Relaxed structures from a DFT study of SiH2Cl2 adsorbed on Si-terminated MnP-type RhSi(011) (axes b < a < c)

They can include metastable forms and reference structures, such as a clean host or a free molecule. Learned potentials proposed many of the starting structures, and made any amorphous part.

A slab (Cl2H2Rh48Si49), relaxed in rev-vdW-DF2 with the first 48 atoms held:
101
Lattice="13.2151 0 0 -5.5688 11.9845 0 0 0 25" pbc="T T F"
Si 12.645 1.027 6
Si 5.431 1.414 6
Si 7.949 4.023 6
Si 0.735 4.41 6
Si 3.253 7.019 6
Si 9.255 7.406 6
Si -1.443 10.016 6
Si 4.559 10.403 6
Rh 10.353 0.718 6.726
Rh 1.421 2.201 6.726
Rh 5.657 3.714 6.726
Rh 9.94 5.197 6.726
Rh 0.961 6.71 6.726
Rh 5.244 8.194 6.726
Rh -3.735 9.707 6.726
Rh 0.548 11.19 6.726
Rh 3.475 0.243 6.992
Rh 7.711 1.756 6.992
Rh -1.221 3.239 6.992
Rh 3.015 4.752 6.992
Rh 7.298 6.235 6.992
Rh -1.681 7.748 6.992
Rh 2.602 9.231 6.992
Rh 6.838 10.744 6.992
Si 3.701 2.543 7.718
Si 9.702 2.93 7.718
Si -0.995 5.539 7.718
Si 5.006 5.926 7.718
Si 7.524 8.535 7.718
Si 0.31 8.922 7.718
Si 2.828 11.531 7.718
Si -4.386 11.918 7.718
Si 0.161 2.173 8.795
Si 6.162 2.559 8.795
Si 8.68 5.169 8.795
Si 1.466 5.556 8.795
Si 3.984 8.165 8.795
Si -3.23 8.552 8.795
Si -0.712 11.161 8.795
Si 5.289 11.548 8.795
Rh 6.848 0.35 9.521
Rh 11.084 1.863 9.521
Rh 2.152 3.346 9.521
Rh 6.388 4.859 9.521
Rh -2.544 6.343 9.521
Rh 1.692 7.856 9.521
Rh 5.975 9.339 9.521
Rh -3.004 10.852 9.521
Rh 4.223 1.396 9.73
Rh 8.441 2.919 9.731
Rh -0.475 4.39 9.729
Rh 3.746 5.917 9.731
Rh 8.044 7.388 9.731
Rh -0.948 8.91 9.733
Rh 3.35 10.384 9.729
Rh 7.569 11.909 9.732
Si 9.126 0.709 10.486
Si 1.929 1.085 10.48
Si 4.431 3.706 10.483
Si 10.446 4.081 10.479
Si -0.26 6.691 10.501
Si 5.751 7.078 10.485
Si 8.253 9.696 10.485
Si 1.058 10.074 10.481
Si 5.624 0.479 11.663
Si 11.709 0.806 11.664
Si 0.923 3.474 11.651
Si 7.014 3.802 11.663
Si 9.441 6.471 11.659
Si 2.314 6.8 11.664
Si 4.748 9.466 11.664
Si -2.377 9.786 11.664
Rh 3.32 0.179 12.26
Rh 7.718 1.593 12.271
Rh -1.377 3.177 12.258
Rh 3.021 4.586 12.265
Rh 7.143 6.173 12.269
Rh -1.67 7.577 12.273
Rh 2.448 9.173 12.266
Rh 6.845 10.58 12.268
Rh 0.72 1.182 12.503
Rh 5.023 2.652 12.507
Rh 9.238 4.173 12.501
Rh 4.542 7.171 12.505
Rh 8.844 8.642 12.51
Rh -0.153 10.174 12.501
Rh 4.151 11.642 12.509
Rh 0.33 5.644 12.568
Si 2.72 2.351 13.035
Si 5.248 4.96 13.046
Si -1.997 5.354 13.043
Si 0.546 7.976 13.047
Si 6.539 8.349 13.045
Si -4.144 10.951 13.042
Si 1.846 11.346 13.046
Si 9.946 1.964 13.053
H 0.775 4.957 14.406
Si 0.597 5.312 15.871
Cl 1.343 7.209 16.171
Cl -1.405 5.277 16.348
H 1.315 4.379 16.774

A slab (Cl2H2Rh48Si49), relaxed in rev-vdW-DF2 with the first 48 atoms held:
101
Lattice="13.2151 0 0 -5.5688 11.9845 0 0 0 25" pbc="T T F"
Si 12.645 1.027 6
Si 5.431 1.414 6
Si 7.949 4.023 6
Si 0.735 4.41 6
Si 3.253 7.019 6
Si 9.255 7.406 6
Si -1.443 10.016 6
Si 4.559 10.403 6
Rh 10.353 0.718 6.726
Rh 1.421 2.201 6.726
Rh 5.657 3.714 6.726
Rh 9.94 5.197 6.726
Rh 0.961 6.71 6.726
Rh 5.244 8.194 6.726
Rh -3.735 9.707 6.726
Rh 0.548 11.19 6.726
Rh 3.475 0.243 6.992
Rh 7.711 1.756 6.992
Rh -1.221 3.239 6.992
Rh 3.015 4.752 6.992
Rh 7.298 6.235 6.992
Rh -1.681 7.748 6.992
Rh 2.602 9.231 6.992
Rh 6.838 10.744 6.992
Si 3.701 2.543 7.718
Si 9.702 2.93 7.718
Si -0.995 5.539 7.718
Si 5.006 5.926 7.718
Si 7.524 8.535 7.718
Si 0.31 8.922 7.718
Si 2.828 11.531 7.718
Si -4.386 11.918 7.718
Si 0.161 2.173 8.795
Si 6.162 2.559 8.795
Si 8.68 5.169 8.795
Si 1.466 5.556 8.795
Si 3.984 8.165 8.795
Si -3.23 8.552 8.795
Si -0.712 11.161 8.795
Si 5.289 11.548 8.795
Rh 6.848 0.35 9.521
Rh 11.084 1.863 9.521
Rh 2.152 3.346 9.521
Rh 6.388 4.859 9.521
Rh -2.544 6.343 9.521
Rh 1.692 7.856 9.521
Rh 5.975 9.339 9.521
Rh -3.004 10.852 9.521
Rh 4.218 1.392 9.717
Rh 8.442 2.919 9.731
Rh 8.047 7.384 9.739
Rh -0.952 8.921 9.73
Rh 3.352 10.386 9.742
Rh -0.464 4.416 9.801
Rh 3.741 5.892 9.78
Rh 7.576 11.917 9.753
Si -0.272 6.735 10.435
Si 9.115 0.711 10.473
Si 1.931 1.098 10.469
Si 4.43 3.686 10.477
Si 10.44 4.08 10.479
Si 5.768 7.071 10.486
Si 8.253 9.696 10.492
Si 1.059 10.079 10.484
Si 11.692 0.766 11.634
Si 0.987 3.412 11.643
Si 2.344 6.803 11.612
Si 5.592 0.469 11.651
Si 7.008 3.797 11.667
Si 9.441 6.441 11.669
Si 4.751 9.446 11.666
Si -2.391 9.765 11.667
Rh 3.278 0.161 12.189
Rh 7.687 1.581 12.247
Rh -1.665 7.539 12.241
Rh 7.151 6.15 12.292
Rh 2.441 9.155 12.277
Rh 6.843 10.557 12.284
Rh -1.33 3.1 12.36
Rh 0.705 1.171 12.542
Rh 4.971 2.646 12.478
Rh 9.256 4.138 12.508
Rh 2.923 4.581 12.518
Rh 0.33 5.595 12.524
Rh 4.547 7.144 12.495
Rh 8.85 8.62 12.507
Rh -0.166 10.156 12.494
Rh 4.127 11.622 12.49
Si 9.913 1.925 13.04
Si 0.535 7.952 13.021
Si 1.822 11.337 13.039
Si 5.254 4.929 13.062
Si -1.987 5.317 13.063
Si 6.538 8.329 13.054
Si -4.139 10.935 13.071
Si 2.745 2.245 13.358
H -0.346 2.261 13.55
Si 1.841 5.541 14.356
H 2.425 6.792 14.944
Cl 2.944 1.99 15.43
Cl 0.938 4.659 16.002

A slab (Cl2H2Rh48Si49), relaxed in rev-vdW-DF2 with the first 48 atoms held:
101
Lattice="13.2151 0 0 -5.5688 11.9845 0 0 0 25" pbc="T T F"
Si 12.645 1.027 6
Si 5.431 1.414 6
Si 7.949 4.023 6
Si 0.735 4.41 6
Si 3.253 7.019 6
Si 9.255 7.406 6
Si -1.443 10.016 6
Si 4.559 10.403 6
Rh 10.353 0.718 6.726
Rh 1.421 2.201 6.726
Rh 5.657 3.714 6.726
Rh 9.94 5.197 6.726
Rh 0.961 6.71 6.726
Rh 5.244 8.194 6.726
Rh -3.735 9.707 6.726
Rh 0.548 11.19 6.726
Rh 3.475 0.243 6.992
Rh 7.711 1.756 6.992
Rh -1.221 3.239 6.992
Rh 3.015 4.752 6.992
Rh 7.298 6.235 6.992
Rh -1.681 7.748 6.992
Rh 2.602 9.231 6.992
Rh 6.838 10.744 6.992
Si 3.701 2.543 7.718
Si 9.702 2.93 7.718
Si -0.995 5.539 7.718
Si 5.006 5.926 7.718
Si 7.524 8.535 7.718
Si 0.31 8.922 7.718
Si 2.828 11.531 7.718
Si -4.386 11.918 7.718
Si 0.161 2.173 8.795
Si 6.162 2.559 8.795
Si 8.68 5.169 8.795
Si 1.466 5.556 8.795
Si 3.984 8.165 8.795
Si -3.23 8.552 8.795
Si -0.712 11.161 8.795
Si 5.289 11.548 8.795
Rh 6.848 0.35 9.521
Rh 11.084 1.863 9.521
Rh 2.152 3.346 9.521
Rh 6.388 4.859 9.521
Rh -2.544 6.343 9.521
Rh 1.692 7.856 9.521
Rh 5.975 9.339 9.521
Rh -3.004 10.852 9.521
Rh 4.22 1.393 9.728
Rh 8.446 2.921 9.737
Rh 3.745 5.909 9.742
Rh 8.042 7.385 9.732
Rh -0.946 8.914 9.727
Rh 3.348 10.383 9.73
Rh 7.57 11.913 9.738
Rh -0.464 4.413 9.77
Si 9.125 0.709 10.485
Si 1.932 1.075 10.473
Si 4.443 3.696 10.465
Si 10.452 4.067 10.505
Si -0.252 6.71 10.495
Si 5.752 7.078 10.478
Si 8.25 9.695 10.48
Si 1.06 10.07 10.485
Si 0.889 3.424 11.619
Si 2.275 6.814 11.642
Si 5.615 0.464 11.664
Si 11.691 0.81 11.665
Si 7.006 3.795 11.663
Si 9.43 6.455 11.65
Si 4.735 9.462 11.663
Si -2.382 9.754 11.657
Rh 3.311 0.154 12.246
Rh -1.652 7.535 12.249
Rh 7.701 1.585 12.269
Rh -1.386 3.163 12.333
Rh 2.956 4.584 12.284
Rh 7.13 6.164 12.269
Rh 2.437 9.163 12.271
Rh 6.838 10.574 12.264
Rh 0.712 1.164 12.496
Rh 4.995 2.648 12.499
Rh 9.224 4.161 12.52
Rh 4.52 7.157 12.48
Rh 8.837 8.622 12.5
Rh -0.168 10.147 12.494
Rh 4.136 11.636 12.505
Rh 0.326 5.59 12.711
Si 2.712 2.316 13.034
Si 5.226 4.951 13.028
Si 6.523 8.339 13.033
Si -4.148 10.927 13.039
Si 1.831 11.329 13.048
Si 9.929 1.946 13.08
Si -2.032 5.351 13.063
Si 0.545 7.982 13.17
H 1.764 4.957 13.538
Si 0.098 5.553 15.038
Cl 0.878 7.576 15.588
H -1.208 5.667 15.766
Cl 1.196 4.257 16.237

A slab (Cl2H2Rh48Si49), relaxed in rev-vdW-DF2 with the first 48 atoms held:
101
Lattice="13.2151 0 0 -5.5688 11.9845 0 0 0 25" pbc="T T F"
Si 12.645 1.027 6
Si 5.431 1.414 6
Si 7.949 4.023 6
Si 0.735 4.41 6
Si 3.253 7.019 6
Si 9.255 7.406 6
Si -1.443 10.016 6
Si 4.559 10.403 6
Rh 10.353 0.718 6.726
Rh 1.421 2.201 6.726
Rh 5.657 3.714 6.726
Rh 9.94 5.197 6.726
Rh 0.961 6.71 6.726
Rh 5.244 8.194 6.726
Rh -3.735 9.707 6.726
Rh 0.548 11.19 6.726
Rh 3.475 0.243 6.992
Rh 7.711 1.756 6.992
Rh -1.221 3.239 6.992
Rh 3.015 4.752 6.992
Rh 7.298 6.235 6.992
Rh -1.681 7.748 6.992
Rh 2.602 9.231 6.992
Rh 6.838 10.744 6.992
Si 3.701 2.543 7.718
Si 9.702 2.93 7.718
Si -0.995 5.539 7.718
Si 5.006 5.926 7.718
Si 7.524 8.535 7.718
Si 0.31 8.922 7.718
Si 2.828 11.531 7.718
Si -4.386 11.918 7.718
Si 0.161 2.173 8.795
Si 6.162 2.559 8.795
Si 8.68 5.169 8.795
Si 1.466 5.556 8.795
Si 3.984 8.165 8.795
Si -3.23 8.552 8.795
Si -0.712 11.161 8.795
Si 5.289 11.548 8.795
Rh 6.848 0.35 9.521
Rh 11.084 1.863 9.521
Rh 2.152 3.346 9.521
Rh 6.388 4.859 9.521
Rh -2.544 6.343 9.521
Rh 1.692 7.856 9.521
Rh 5.975 9.339 9.521
Rh -3.004 10.852 9.521
Rh 4.221 1.396 9.731
Rh 8.444 2.916 9.734
Rh -0.473 4.393 9.731
Rh 3.746 5.916 9.732
Rh 8.046 7.388 9.729
Rh -0.951 8.912 9.731
Rh 3.348 10.383 9.729
Rh 7.57 11.91 9.726
Si 9.131 0.696 10.509
Si 1.928 1.085 10.486
Si 4.43 3.704 10.486
Si 10.448 4.081 10.482
Si -0.266 6.702 10.486
Si 5.752 7.076 10.481
Si 8.258 9.698 10.477
Si 1.054 10.075 10.48
Si 5.619 0.481 11.659
Si 11.708 0.809 11.658
Si 0.927 3.476 11.665
Si 7.016 3.799 11.663
Si 9.446 6.472 11.663
Si 2.319 6.8 11.663
Si 4.747 9.473 11.653
Si -2.377 9.797 11.664
Rh 6.85 10.582 12.245
Rh 3.32 0.183 12.27
Rh 7.723 1.59 12.28
Rh -1.375 3.181 12.269
Rh 3.023 4.59 12.269
Rh 7.142 6.174 12.264
Rh -1.673 7.587 12.269
Rh 2.449 9.174 12.26
Rh 0.72 1.181 12.507
Rh 5.023 2.653 12.511
Rh 9.24 4.184 12.504
Rh 0.329 5.652 12.51
Rh 4.545 7.178 12.501
Rh 8.847 8.645 12.505
Rh -0.152 10.167 12.503
Rh 4.159 11.641 12.585
Si 9.942 1.986 13.045
Si 2.718 2.358 13.047
Si 5.25 4.962 13.046
Si -1.976 5.358 13.044
Si 0.554 7.959 13.049
Si 6.546 8.351 13.033
Si -4.145 10.951 13.046
Si 1.829 11.35 13.042
H 4.556 10.982 14.454
Si 5.081 10.957 15.871
Cl 12.09 0.417 16.076
Cl 5.881 9.082 16.197
H 4.019 11.189 16.88

A slab (Cl2H2Rh48Si49), relaxed in rev-vdW-DF2 with the first 48 atoms held:
101
Lattice="13.2151 0 0 -5.5688 11.9845 0 0 0 25" pbc="T T F"
Si 12.645 1.027 6
Si 5.431 1.414 6
Si 7.949 4.023 6
Si 0.735 4.41 6
Si 3.253 7.019 6
Si 9.255 7.406 6
Si -1.443 10.016 6
Si 4.559 10.403 6
Rh 10.353 0.718 6.726
Rh 1.421 2.201 6.726
Rh 5.657 3.714 6.726
Rh 9.94 5.197 6.726
Rh 0.961 6.71 6.726
Rh 5.244 8.194 6.726
Rh -3.735 9.707 6.726
Rh 0.548 11.19 6.726
Rh 3.475 0.243 6.992
Rh 7.711 1.756 6.992
Rh -1.221 3.239 6.992
Rh 3.015 4.752 6.992
Rh 7.298 6.235 6.992
Rh -1.681 7.748 6.992
Rh 2.602 9.231 6.992
Rh 6.838 10.744 6.992
Si 3.701 2.543 7.718
Si 9.702 2.93 7.718
Si -0.995 5.539 7.718
Si 5.006 5.926 7.718
Si 7.524 8.535 7.718
Si 0.31 8.922 7.718
Si 2.828 11.531 7.718
Si -4.386 11.918 7.718
Si 0.161 2.173 8.795
Si 6.162 2.559 8.795
Si 8.68 5.169 8.795
Si 1.466 5.556 8.795
Si 3.984 8.165 8.795
Si -3.23 8.552 8.795
Si -0.712 11.161 8.795
Si 5.289 11.548 8.795
Rh 6.848 0.35 9.521
Rh 11.084 1.863 9.521
Rh 2.152 3.346 9.521
Rh 6.388 4.859 9.521
Rh -2.544 6.343 9.521
Rh 1.692 7.856 9.521
Rh 5.975 9.339 9.521
Rh -3.004 10.852 9.521
Rh 4.222 1.394 9.731
Rh 8.441 2.917 9.726
Rh -0.477 4.392 9.733
Rh 3.747 5.916 9.729
Rh 8.047 7.389 9.731
Rh -0.95 8.912 9.732
Rh 3.35 10.383 9.731
Rh 7.57 11.906 9.73
Si 9.129 0.707 10.477
Si 1.928 1.084 10.486
Si 4.43 3.704 10.479
Si 10.433 4.082 10.507
Si -0.265 6.701 10.481
Si 5.753 7.078 10.484
Si 8.254 9.697 10.484
Si 1.057 10.073 10.487
Si 5.625 0.472 11.662
Si 11.719 0.804 11.659
Si 0.923 3.468 11.662
Si 7.027 3.803 11.653
Si 9.449 6.464 11.662
Si 2.326 6.801 11.662
Si 4.753 9.463 11.663
Si -2.371 9.795 11.665
Rh 3.324 0.181 12.269
Rh 7.723 1.59 12.252
Rh -1.379 3.178 12.272
Rh 3.024 4.585 12.261
Rh 7.146 6.175 12.269
Rh -1.67 7.582 12.27
Rh 2.453 9.171 12.271
Rh 6.849 10.579 12.268
Rh 0.725 1.179 12.511
Rh 5.029 2.651 12.496
Rh 0.338 5.648 12.502
Rh 4.548 7.174 12.509
Rh 8.85 8.642 12.504
Rh -0.146 10.17 12.511
Rh 4.152 11.636 12.499
Rh 9.239 4.181 12.584
Si 9.957 1.946 13.043
Si 2.723 2.358 13.044
Si 5.246 4.96 13.027
Si -1.951 5.354 13.042
Si 0.559 7.955 13.042
Si 6.547 8.35 13.048
Si -4.139 10.949 13.045
Si 1.851 11.348 13.053
H 8.566 4.371 14.485
Si 8.296 3.894 15.9
Cl 6.346 3.259 16.02
Cl 9.572 2.335 16.338
H 8.516 4.966 16.901
